Relaxed surfaces of CaLu2O4 (Fd-3m)

Miller indices refer to the conventional cell with roughly a = 9.4 Å. A slab's termination, or an adsorbate's site, needn't be the most stable one. Unless it was free, the lattice is the bulk crystal's, which may come from another functional.

A (100) slab (12 Ca, 24 Lu and 48 O atoms), relaxed in r2SCAN:
84
Lattice="9.4267 0 0 0 9.4267 0 0 0 29.38" pbc="T T F"
Ca 9.039 0.387 8.463
O 2.302 0.228 8.696
O 9.199 7.124 8.7
O 4.489 2.144 8.785
O 7.285 4.94 8.801
Lu 4.568 0.017 8.88
Lu 2.404 2.419 8.908
O 0.113 2.526 8.876
Lu 9.411 4.859 8.891
Lu 7.01 7.025 8.919
O 6.901 9.316 8.878
O 2.127 4.564 8.997
O 4.864 7.302 8.995
Ca 5.879 3.545 9.803
Ca 1.377 8.05 9.952
O 9.253 0.169 10.994
O 2.19 2.495 11.036
O 0.125 4.645 11.016
O 6.928 7.244 11.048
O 4.777 9.308 11.005
Lu 6.995 0.063 11.115
Lu 9.376 2.424 11.113
Lu 2.407 4.708 11.13
Lu 4.712 7.032 11.127
O 7.172 2.271 11.281
O 4.623 4.821 11.298
O 2.536 6.885 11.351
Ca 3.517 1.207 12.322
Ca 8.202 5.89 12.328
O 7.214 0.129 13.316
O 9.305 2.203 13.314
O 2.509 4.815 13.403
O 4.604 6.925 13.402
Lu 0.012 9.4 13.402
Lu 7.081 2.362 13.502
Lu 4.734 4.709 13.507
Lu 2.38 7.036 13.525
O 4.867 2.48 13.606
O 0.127 7.187 13.586
O 2.211 9.272 13.571
O 6.97 4.583 13.715
Ca 1.15 3.533 14.662
Ca 5.914 8.246 14.664
O 0.095 9.296 15.611
O 6.937 2.474 15.74
O 2.197 7.194 15.72
Lu 4.684 2.322 15.801
O 4.853 4.559 15.755
Lu 9.41 7.075 15.825
Lu 2.33 9.422 15.819
O 4.555 0.102 15.924
O 2.46 2.211 15.925
Lu 7.052 4.687 15.925
O 9.277 4.842 16.011
O 7.186 6.917 16.012
Ca 8.289 1.177 16.998
Ca 3.547 5.92 17.004
O 2.441 0.107 18.028
O 4.528 2.172 17.976
O 9.319 6.984 18.046
Lu 2.352 2.318 18.199
Lu 0.069 4.776 18.211
Lu 7.115 7.137 18.213
Lu 4.657 9.421 18.197
O 0.136 2.531 18.278
O 2.288 4.595 18.321
O 7.238 4.882 18.332
O 4.874 7.208 18.29
O 6.939 9.359 18.31
Ca 5.687 3.336 19.374
Ca 1.185 8.258 19.523
O 2.2 2.588 20.332
O 4.937 9.278 20.329
Lu 7.08 0.146 20.435
Lu 0.054 2.312 20.407
O 0.163 4.603 20.449
Lu 2.496 4.731 20.446
Lu 4.66 7.132 20.418
O 9.206 0.227 20.525
O 2.575 6.857 20.541
O 6.951 7.239 20.45
O 7.292 2.411 20.626
O 4.762 4.942 20.63
Ca 7.451 5.1 20.864
